Relaxed structures from a DFT study of Cl on C's site in C (Fd-3m)

They can include metastable forms, forms that only their symmetry keeps from distorting, and reference structures, such as a clean host or a free molecule. Many lattices were held, and may come from another functional. Learned potentials proposed many of the starting structures, and made any amorphous part.

A supercell with the defect (215 C and 1 Cl atoms, charge +1, net moment 2 μB), relaxed in HSE06:
216
Lattice="0 0 10.6793 0 -10.6793 0 10.6793 0 0" pbc="T T T"
C 0.425 -10.254 0.443
C 7.583 -10.253 0.448
C 4.004 -10.242 0.445
C 2.187 -8.498 0.427
C 9.344 -8.457 0.445
C 0.438 -6.675 0.442
C 7.571 -6.674 0.448
Cl 4.009 -6.534 0.44
C 9.345 -4.893 0.445
C 2.182 -4.843 0.446
C 5.83 -4.84 0.442
C 0.431 -3.1 0.444
C 4.005 -3.097 0.445
C 7.579 -3.099 0.446
C 2.221 -1.333 0.444
C 5.788 -1.333 0.446
C 9.344 -1.338 0.445
C 5.82 -8.497 0.465
C 3.119 -9.354 1.33
C 6.711 -9.382 1.34
C 10.233 -9.348 1.334
C 1.331 -7.564 1.323
C 8.46 -7.567 1.339
C 6.684 -5.789 1.336
C 10.232 -5.783 1.335
C 1.307 -3.972 1.339
C 4.898 -3.978 1.338
C 8.458 -4.002 1.336
C 3.112 -2.216 1.338
C 6.681 -2.219 1.337
C 10.229 -2.22 1.335
C 8.464 -0.453 1.336
C 1.33 -0.448 1.335
C 4.898 -0.45 1.338
C 3.006 -5.621 1.444
C 5.123 -7.798 1.567
C 5.794 -10.252 2.235
C 2.225 -10.237 2.225
C 9.349 -10.237 2.228
C 0.447 -8.455 2.223
C 7.583 -8.463 2.235
C 2.21 -6.671 2.239
C 9.347 -6.675 2.227
C 0.436 -4.887 2.227
C 7.568 -4.894 2.228
C 2.219 -3.098 2.231
C 5.79 -3.105 2.23
C 9.344 -3.113 2.227
C 0.443 -1.333 2.227
C 4.006 -1.333 2.229
C 7.571 -1.337 2.229
C 4.023 -8.498 2.263
C 5.829 -6.698 2.27
C 4.004 -4.843 2.268
C 1.337 -9.344 3.112
C 8.464 -9.349 3.121
C 3.127 -7.564 3.118
C 10.236 -7.565 3.115
C 1.323 -5.776 3.127
C 4.896 -5.789 3.125
C 8.46 -5.785 3.12
C 3.111 -3.972 3.143
C 6.676 -4.004 3.117
C 10.231 -4.001 3.118
C 1.331 -2.218 3.119
C 4.897 -2.219 3.121
C 8.456 -2.226 3.117
C 6.681 -0.453 3.122
C 3.115 -0.448 3.119
C 10.236 -0.445 3.116
C 4.899 -9.383 3.153
C 6.715 -7.568 3.156
C 4.007 -10.254 4.024
C 0.446 -10.235 4.004
C 7.569 -10.237 4.009
C 2.227 -8.455 4.003
C 5.794 -8.463 4.024
C 9.35 -8.457 4.008
C 0.441 -6.674 4.008
C 4.007 -6.675 4.011
C 7.585 -6.676 4.026
C 2.223 -4.887 4.014
C 5.788 -4.894 4.008
C 9.345 -4.893 4.007
C 0.443 -3.112 4.006
C 4.005 -3.1 4.018
C 7.567 -3.115 4.007
C 2.223 -1.333 4.007
C 5.789 -1.337 4.011
C 9.346 -1.335 4.006
C 3.116 -9.348 4.896
C 6.68 -9.349 4.905
C 10.236 -9.346 4.893
C 1.335 -7.565 4.893
C 4.898 -7.568 4.901
C 8.464 -7.565 4.904
C 3.114 -5.783 4.897
C 6.68 -5.785 4.9
C 10.233 -5.784 4.896
C 1.331 -4.001 4.898
C 4.896 -4.002 4.898
C 8.456 -4.004 4.895
C 3.114 -2.22 4.9
C 6.677 -2.226 4.896
C 10.234 -2.224 4.895
C 4.896 -0.454 4.905
C 1.334 -0.445 4.893
C 8.456 -0.446 4.897
C 2.222 -10.237 5.78
C 5.787 -10.237 5.789
C 9.344 -10.235 5.785
C 0.442 -8.457 5.78
C 4.005 -8.457 5.785
C 7.567 -8.456 5.79
C 2.223 -6.675 5.782
C 5.787 -6.674 5.787
C 9.345 -6.676 5.784
C 0.443 -4.893 5.784
C 4.005 -4.893 5.785
C 7.567 -4.892 5.785
C 2.223 -3.113 5.785
C 5.787 -3.113 5.784
C 9.345 -3.114 5.785
C 0.444 -1.335 5.784
C 4.005 -1.338 5.785
C 7.566 -1.335 5.786
C 1.329 -9.349 6.665
C 4.893 -9.348 6.674
C 8.453 -9.346 6.676
C 3.111 -7.567 6.669
C 6.674 -7.565 6.677
C 10.225 -7.565 6.665
C 1.33 -5.785 6.669
C 4.895 -5.783 6.672
C 8.456 -5.783 6.673
C 3.114 -4.002 6.671
C 6.678 -4 6.671
C 10.234 -4.004 6.673
C 1.333 -2.226 6.673
C 4.895 -2.219 6.669
C 8.455 -2.224 6.674
C 3.113 -0.453 6.665
C 6.675 -0.445 6.676
C 10.232 -0.446 6.673
C 4.002 -10.253 7.546
C 2.215 -8.463 7.546
C 0.424 -6.676 7.544
C 4.004 -3.099 7.55
C 0.441 -10.237 7.56
C 7.563 -10.234 7.566
C 5.782 -8.455 7.567
C 9.339 -8.456 7.562
C 4.002 -6.674 7.558
C 7.569 -6.674 7.56
C 2.222 -4.894 7.561
C 5.787 -4.886 7.554
C 9.344 -4.892 7.562
C 0.443 -3.115 7.562
C 7.566 -3.112 7.563
C 2.221 -1.336 7.559
C 5.786 -1.333 7.562
C 9.343 -1.335 7.563
C 3.11 -9.382 8.418
C 10.224 -9.349 8.449
C 1.294 -7.567 8.414
C 3.114 -5.788 8.445
C 6.688 -5.775 8.441
C 10.229 -5.785 8.449
C 4.899 -3.97 8.424
C 3.113 -2.219 8.448
C 6.679 -2.217 8.45
C 1.328 -0.452 8.448
C 6.671 -9.344 8.458
C 4.882 -7.562 8.452
C 8.452 -7.565 8.455
C 1.333 -4.004 8.453
C 8.458 -4 8.45
C 10.233 -2.226 8.452
C 4.894 -0.447 8.451
C 8.453 -0.445 8.454
C 2.215 -10.252 9.335
C 5.784 -10.235 9.346
C 9.34 -10.237 9.342
C 0.426 -8.463 9.335
C 3.985 -8.497 9.309
C 7.562 -8.455 9.347
C 2.18 -6.697 9.3
C 5.801 -6.668 9.328
C 9.342 -6.674 9.342
C 0.441 -4.894 9.341
C 7.575 -4.886 9.342
C 4.007 -4.84 9.299
C 2.219 -3.104 9.339
C 5.792 -3.096 9.337
C 9.345 -3.113 9.342
C 0.439 -1.337 9.341
C 4.004 -1.332 9.341
C 7.567 -1.333 9.343
C 2.883 -7.798 10.006
C 5.008 -5.614 10.121
C 1.297 -9.383 10.23
C 4.889 -9.353 10.241
C 8.455 -9.348 10.236
C 6.677 -7.563 10.247
C 10.228 -7.567 10.231
C 1.325 -5.789 10.233
C 8.457 -5.783 10.234
C 3.112 -3.978 10.231
C 6.705 -3.97 10.23
C 10.231 -4.002 10.233
C 1.329 -2.219 10.232
C 4.897 -2.215 10.232
C 8.46 -2.219 10.234
C 10.224 -0.453 10.233
C 3.111 -0.449 10.231
C 6.678 -0.447 10.235

A supercell with the defect (215 C and 1 Cl atoms, charge +1), relaxed in HSE06:
216
Lattice="0 0 10.6793 0 -10.6793 0 10.6793 0 0" pbc="T T T"
C 0.425 -10.254 0.443
C 7.583 -10.253 0.447
C 4.004 -10.243 0.445
C 2.187 -8.5 0.428
C 9.344 -8.457 0.445
C 0.439 -6.675 0.443
C 7.571 -6.674 0.448
Cl 4.009 -6.524 0.438
C 9.345 -4.893 0.445
C 2.182 -4.842 0.446
C 5.831 -4.838 0.442
C 0.431 -3.1 0.444
C 4.005 -3.096 0.445
C 7.58 -3.099 0.445
C 2.221 -1.333 0.444
C 5.788 -1.332 0.446
C 9.344 -1.337 0.445
C 5.82 -8.498 0.465
C 3.119 -9.355 1.331
C 6.711 -9.382 1.34
C 10.232 -9.348 1.334
C 1.331 -7.564 1.323
C 8.46 -7.567 1.339
C 6.683 -5.789 1.335
C 10.232 -5.783 1.335
C 1.306 -3.971 1.339
C 4.899 -3.977 1.338
C 8.458 -4.002 1.336
C 3.112 -2.215 1.338
C 6.681 -2.219 1.337
C 10.229 -2.22 1.335
C 8.464 -0.453 1.336
C 1.33 -0.448 1.335
C 4.898 -0.45 1.338
C 3.006 -5.619 1.444
C 5.12 -7.801 1.564
C 5.794 -10.252 2.235
C 2.225 -10.237 2.225
C 9.349 -10.237 2.228
C 0.446 -8.455 2.223
C 7.583 -8.463 2.235
C 2.211 -6.671 2.239
C 9.347 -6.675 2.227
C 0.436 -4.887 2.227
C 7.568 -4.894 2.228
C 2.218 -3.097 2.231
C 5.79 -3.104 2.23
C 9.344 -3.113 2.227
C 0.443 -1.333 2.227
C 4.006 -1.333 2.229
C 7.571 -1.336 2.229
C 4.022 -8.499 2.262
C 5.827 -6.698 2.268
C 4.003 -4.842 2.268
C 1.337 -9.344 3.113
C 8.464 -9.349 3.12
C 3.127 -7.564 3.118
C 10.236 -7.565 3.115
C 1.323 -5.776 3.127
C 4.895 -5.789 3.124
C 8.459 -5.785 3.12
C 3.111 -3.971 3.143
C 6.676 -4.004 3.116
C 10.231 -4.001 3.118
C 1.33 -2.218 3.119
C 4.897 -2.219 3.121
C 8.456 -2.226 3.117
C 6.681 -0.453 3.122
C 3.115 -0.448 3.119
C 10.236 -0.445 3.116
C 4.899 -9.383 3.153
C 6.714 -7.568 3.154
C 4.007 -10.254 4.025
C 0.446 -10.235 4.004
C 7.569 -10.237 4.009
C 2.226 -8.455 4.003
C 5.794 -8.463 4.024
C 9.349 -8.457 4.008
C 0.441 -6.674 4.008
C 4.007 -6.675 4.011
C 7.585 -6.676 4.025
C 2.223 -4.887 4.014
C 5.788 -4.894 4.008
C 9.345 -4.893 4.007
C 0.443 -3.112 4.006
C 4.005 -3.1 4.019
C 7.567 -3.115 4.007
C 2.223 -1.333 4.007
C 5.789 -1.337 4.011
C 9.345 -1.335 4.006
C 3.116 -9.348 4.896
C 6.68 -9.349 4.905
C 10.235 -9.346 4.894
C 1.335 -7.565 4.893
C 4.898 -7.567 4.901
C 8.463 -7.565 4.904
C 3.114 -5.783 4.897
C 6.68 -5.785 4.9
C 10.233 -5.784 4.896
C 1.331 -4.001 4.898
C 4.896 -4.002 4.898
C 8.455 -4.004 4.895
C 3.114 -2.22 4.9
C 6.677 -2.226 4.896
C 10.234 -2.224 4.895
C 4.896 -0.454 4.905
C 1.334 -0.445 4.893
C 8.456 -0.446 4.897
C 2.222 -10.237 5.781
C 5.787 -10.237 5.789
C 9.344 -10.235 5.785
C 0.442 -8.456 5.78
C 4.005 -8.457 5.785
C 7.567 -8.456 5.79
C 2.223 -6.674 5.783
C 5.787 -6.674 5.787
C 9.345 -6.675 5.784
C 0.443 -4.893 5.784
C 4.005 -4.893 5.785
C 7.567 -4.892 5.785
C 2.223 -3.113 5.785
C 5.787 -3.113 5.784
C 9.345 -3.114 5.785
C 0.444 -1.335 5.784
C 4.005 -1.337 5.785
C 7.566 -1.335 5.786
C 1.329 -9.349 6.665
C 4.893 -9.348 6.674
C 8.453 -9.346 6.676
C 3.111 -7.567 6.669
C 6.674 -7.564 6.677
C 10.225 -7.565 6.666
C 1.33 -5.785 6.67
C 4.895 -5.782 6.672
C 8.456 -5.783 6.673
C 3.114 -4.002 6.671
C 6.679 -4 6.67
C 10.234 -4.004 6.674
C 1.333 -2.226 6.673
C 4.895 -2.219 6.669
C 8.455 -2.224 6.674
C 3.113 -0.453 6.665
C 6.675 -0.444 6.676
C 10.232 -0.446 6.673
C 4.002 -10.253 7.546
C 2.215 -8.463 7.546
C 0.425 -6.676 7.544
C 4.004 -3.099 7.549
C 0.44 -10.237 7.56
C 7.563 -10.234 7.566
C 5.782 -8.454 7.567
C 9.339 -8.456 7.562
C 4.002 -6.674 7.558
C 7.569 -6.673 7.56
C 2.222 -4.894 7.561
C 5.787 -4.885 7.554
C 9.344 -4.892 7.562
C 0.443 -3.115 7.563
C 7.566 -3.112 7.563
C 2.221 -1.336 7.559
C 5.787 -1.333 7.562
C 9.343 -1.335 7.563
C 3.11 -9.382 8.417
C 10.224 -9.349 8.449
C 1.295 -7.568 8.415
C 3.115 -5.789 8.445
C 6.688 -5.774 8.441
C 10.229 -5.785 8.449
C 4.899 -3.968 8.424
C 3.113 -2.219 8.448
C 6.679 -2.217 8.45
C 1.328 -0.452 8.448
C 6.671 -9.344 8.457
C 4.882 -7.562 8.453
C 8.452 -7.564 8.455
C 1.333 -4.004 8.453
C 8.459 -4 8.45
C 10.233 -2.226 8.452
C 4.894 -0.447 8.45
C 8.453 -0.444 8.453
C 2.215 -10.253 9.335
C 5.784 -10.236 9.345
C 9.34 -10.237 9.342
C 0.426 -8.463 9.335
C 3.985 -8.498 9.309
C 7.562 -8.454 9.347
C 2.182 -6.698 9.302
C 5.801 -6.667 9.328
C 9.342 -6.674 9.343
C 0.442 -4.894 9.341
C 7.575 -4.886 9.342
C 4.008 -4.838 9.298
C 2.219 -3.104 9.339
C 5.792 -3.096 9.337
C 9.345 -3.113 9.342
C 0.439 -1.336 9.341
C 4.004 -1.332 9.341
C 7.567 -1.333 9.343
C 2.885 -7.802 10.008
C 5.009 -5.611 10.12
C 1.296 -9.383 10.23
C 4.889 -9.354 10.24
C 8.455 -9.348 10.236
C 6.676 -7.562 10.247
C 10.228 -7.567 10.231
C 1.326 -5.789 10.234
C 8.457 -5.782 10.234
C 3.112 -3.977 10.23
C 6.705 -3.968 10.23
C 10.231 -4.002 10.233
C 1.329 -2.219 10.232
C 4.897 -2.215 10.231
C 8.46 -2.219 10.234
C 10.224 -0.453 10.233
C 3.111 -0.45 10.231
C 6.679 -0.447 10.235
